Relaxed surfaces of CaNbO3 (R3c)

Miller indices refer to the conventional cell with roughly a = 5.6 Å, c = 13.8 Å. A slab's termination, or an adsorbate's site, needn't be the most stable one. Unless it was free, the lattice is the bulk crystal's, which may come from another functional.

A (0001) slab (6 Ca, 6 Nb and 18 O atoms, net moment 1.2 μB), relaxed in r2SCAN with the first 10 atoms held:
30
Lattice="5.6001 0 0 -2.8 4.8498 0 0 0 27.7793" pbc="T T F"
Nb 0 3.233 12.079
O 0.443 1.596 13.181
O -1.639 3.669 13.181
O 1.197 4.435 13.181
Ca 2.8 1.617 13.416
Nb 0 0 14.364
O 1.639 0.435 15.466
O 4.403 1.202 15.466
O 2.357 3.212 15.466
Ca 0 3.233 15.7
Nb 0 0 8.006
O 3.77 0.256 8.287
O 1.137 1.457 8.287
O 3.494 3.137 8.287
Ca 0 3.233 9.088
Nb 2.8 1.617 9.651
O -1.184 2.072 10.882
O 1.598 2.788 10.882
O -0.413 4.84 10.882
Ca 0 0 11.256
Nb 2.8 1.617 16.666
O 1.155 2.007 17.704
O -1.64 2.846 17.704
O 0.484 4.847 17.704
Ca 0 0 18.373
Nb 0 3.233 19.129
O -0.577 1.663 19.921
O 1.648 3.518 19.921
O -1.071 4.518 19.921
Ca 2.8 1.617 19.956

A (01-12) slab (6 Ca, 6 Nb and 18 O atoms, net moment 1.7 μB), relaxed in r2SCAN with the first 10 atoms held:
30
Lattice="5.6001 0 0 0 5.5974 0 0 0 25.2047" pbc="T T F"
O 3.243 2.731 11.469
O 5.157 5.53 11.469
Ca 2.8 0.136 11.587
Ca 0 2.935 11.587
O 1.197 1.57 13.11
O 1.603 4.369 13.11
Nb 2.8 2.775 13.455
Nb 0 5.574 13.455
O 3.961 1.127 13.736
O 4.439 3.926 13.736
O 2.315 2.578 7.579
O 0.485 5.377 7.579
Ca 2.659 0.307 7.781
Ca 0.141 3.106 7.781
O 4.458 1.651 9.145
O 3.942 4.45 9.145
Nb 5.586 0.037 9.472
Nb 2.814 2.836 9.472
O 1.681 1.103 9.815
O 1.119 3.902 9.815
O 0.41 0.071 15.406
O 2.39 2.869 15.406
Ca 5.547 2.609 15.602
Ca 2.853 5.408 15.602
O 4.073 1.257 17.1
O 4.327 4.056 17.1
Nb 2.74 2.763 17.316
Nb 0.06 5.562 17.316
O 1.246 1.522 17.574
O 1.554 4.321 17.574

A (10-14) slab (16 Ca, 16 Nb and 48 O atoms, net moment 9.7 μB), relaxed in r2SCAN with the first 32 atoms held:
80
Lattice="7.9178 0 0 0 11.2002 0 0 0 26.2149" pbc="T T F"
Ca 2.08 0 11.744
Ca 6.039 0 11.744
Ca 2.08 5.6 11.744
Ca 6.039 5.6 11.744
O 5.921 2.357 11.947
Nb 3.948 2.8 11.902
Nb 7.907 2.8 11.902
O 1.962 3.243 11.947
O 5.921 7.957 11.947
Nb 3.948 8.4 11.902
Nb 7.907 8.4 11.902
O 1.962 8.843 11.947
O 3.604 1.197 13.107
O 7.563 4.403 13.107
O 3.604 6.797 13.107
O 7.563 10.003 13.107
O 0.271 1.639 13.55
O 4.23 3.961 13.55
O 0.271 7.239 13.55
O 4.23 9.561 13.55
Ca 2.082 2.8 14.542
Ca 6.041 2.8 14.542
Ca 2.082 8.4 14.542
Ca 6.041 8.4 14.542
Nb 3.95 0 14.701
Nb 7.908 0 14.701
O 5.923 0.443 14.746
O 1.964 5.157 14.746
Nb 3.95 5.6 14.701
Nb 7.908 5.6 14.701
O 5.923 6.043 14.746
O 1.964 10.758 14.746
O 7.856 4.447 7.679
O 3.897 6.753 7.679
O 0.4 1.558 8.111
O 4.359 9.643 8.111
O 4.243 3.846 8.193
O 0.284 7.354 8.193
Ca 6.397 2.903 8.523
Ca 2.438 8.297 8.523
Ca 2.112 2.949 8.829
Ca 6.071 8.251 8.829
Nb 4.1 5.521 8.979
Nb 0.141 5.679 8.979
Nb 0.195 0.066 9.164
O 5.911 0.664 9.192
O 1.953 10.536 9.192
Nb 4.154 11.134 9.164
O 2.065 5.253 9.342
O 6.024 5.947 9.342
O 3.433 1.619 10.319
O 7.651 3.906 10.296
O 3.692 7.294 10.296
O 7.392 9.582 10.319
O 0.176 1.004 10.899
O 4.194 4.507 10.914
O 0.235 6.693 10.914
O 4.135 10.196 10.899
O 3.721 1.783 15.676
O 7.68 9.417 15.676
O 7.406 4.159 16.045
O 3.447 7.041 16.045
O 4.248 4.519 16.581
O 0.289 6.681 16.581
O 0.217 0.699 16.869
O 4.175 10.501 16.869
O 1.864 3.097 17.031
O 5.823 8.103 17.031
Nb 7.896 2.594 17.079
Nb 3.937 8.606 17.079
Ca 2.093 5.415 17.178
Ca 6.052 5.786 17.178
O 5.95 2.326 17.351
Nb 3.941 2.654 17.374
Nb 7.899 8.546 17.374
O 1.991 8.874 17.351
Ca 5.987 0.121 17.982
Ca 2.028 11.079 17.982
O 3.662 1.375 18.668
O 7.621 9.825 18.668

A (11-20) slab (8 Ca, 8 Nb and 24 O atoms, net moment 5 μB), relaxed in r2SCAN with the first 15 atoms held:
40
Lattice="5.5974 0 0 -0.0053 7.9178 0 0 0 26.184" pbc="T T F"
O 2.734 1.96 11.471
Ca 0.139 2.078 11.913
Nb 2.778 3.946 11.913
Ca 0.136 6.037 11.913
Nb 2.775 7.905 11.913
O 2.731 5.919 12.356
O 1.132 0.268 13.074
O 4.371 3.601 13.11
O 1.573 3.601 13.517
O 3.931 0.268 13.553
O 5.53 5.919 14.271
Ca 2.937 2.078 14.713
Nb 5.576 3.946 14.713
Ca 2.935 6.037 14.713
Nb 5.574 7.905 14.713
O 4.438 3.525 7.788
O 1.692 4.207 8.18
O 3.845 0.298 8.315
Ca 2.915 5.994 8.837
Ca 2.822 2.353 8.897
Nb 0.034 4.103 8.988
O 5.327 6.03 8.969
Nb 5.421 0.134 9.238
O 0.412 1.96 9.458
O 3.891 4.197 10.338
O 1.679 7.421 10.376
O 1.047 4.165 10.925
O 4.59 7.813 10.997
O 5.407 1.948 15.17
O 1.754 7.859 15.585
O 3.872 4.212 15.933
O 4.408 7.512 16.293
O 2.792 2.016 17.142
Nb 2.225 3.956 17.175
O 2.282 5.884 17.394
Ca 5.153 1.846 17.541
Nb 2.432 7.901 17.477
Ca 5.364 5.958 17.731
O 0.604 3.792 18.125
O 0.86 0.117 18.409

A (0001) slab (18 Ca, 18 Nb and 54 O atoms, net moment 2 μB), relaxed in r2SCAN with the first 30 atoms held:
90
Lattice="9.6996 0 0 4.8498 8.4001 0 0 0 27.7793" pbc="T T F"
Nb 3.233 0 12.079
Nb 8.083 2.8 12.079
Nb 3.233 5.6 12.079
O 3.669 1.639 13.181
O 9.285 1.603 13.181
O 6.446 2.357 13.181
O 4.435 4.403 13.181
O 8.518 4.439 13.181
O 11.295 5.157 13.181
O 9.285 7.203 13.181
O 13.368 7.239 13.181
O 6.446 7.957 13.181
Ca 6.466 0 13.416
Ca 1.617 2.8 13.416
Ca 6.466 5.6 13.416
Nb 0 0 14.364
Nb 4.85 2.8 14.364
Nb 9.7 5.6 14.364
O 8.062 0.443 15.466
O 1.202 1.197 15.466
O 5.285 1.161 15.466
O 3.212 3.243 15.466
O 6.052 3.997 15.466
O 10.135 3.961 15.466
O 8.062 6.043 15.466
O 5.285 6.761 15.466
O 10.902 6.797 15.466
Ca 3.233 0 15.7
Ca 8.083 2.8 15.7
Ca 3.233 5.6 15.7
O 2.452 1.455 8.066
O 9.734 2.749 8.066
O 12.063 4.196 8.066
Nb 0.461 0.717 8.15
Nb 3.998 2.84 8.15
Nb 10.091 4.842 8.15
O 8.299 0.119 8.608
O 5.447 1.528 8.608
O 10.503 6.753 8.608
O 5.188 4.361 8.652
O 8.179 5.112 8.652
O 6.033 7.327 8.652
Ca 7.544 2.782 8.858
Ca 13.187 6.076 8.858
Ca 8.368 7.942 8.858
Nb 1.617 2.8 9.637
Nb 6.466 0 9.702
Nb 6.466 5.6 9.728
O 4.817 0.267 10.888
O 7.522 1.295 10.888
O 6.87 3.955 10.895
O 4.84 6.073 10.895
O 7.689 6.772 10.895
O 11.91 6.838 10.888
O 2.064 1.223 11.045
O 9.727 3.201 11.045
O 2.759 3.976 11.045
Ca 9.706 0.087 11.213
Ca 4.772 2.762 11.213
Ca 9.772 5.552 11.213
Nb 6.466 0 16.668
Nb 1.617 2.8 16.666
Nb 6.466 5.6 16.671
O 2.845 1.642 17.706
O 6.858 1.647 17.706
O 9.699 2.315 17.706
O 7.696 4.44 17.704
O 11.705 4.443 17.706
O 4.847 5.115 17.704
O 6.856 7.245 17.704
O 12.547 7.237 17.706
O 9.694 7.916 17.706
Ca 0 0 18.373
Ca 4.85 2.8 18.373
Ca 9.699 5.6 18.373
Nb 3.234 0 19.131
Nb 8.082 2.799 19.131
Nb 3.233 5.601 19.131
O 1.664 0.577 19.923
O 4.517 1.071 19.924
O 8.369 1.152 19.924
O 6.514 3.378 19.924
O 9.367 3.871 19.923
O 3.519 3.953 19.923
O 11.363 6.177 19.924
O 4.518 6.67 19.924
O 8.367 6.752 19.924
Ca 6.466 0 19.956
Ca 1.617 2.8 19.958
Ca 6.466 5.6 19.969
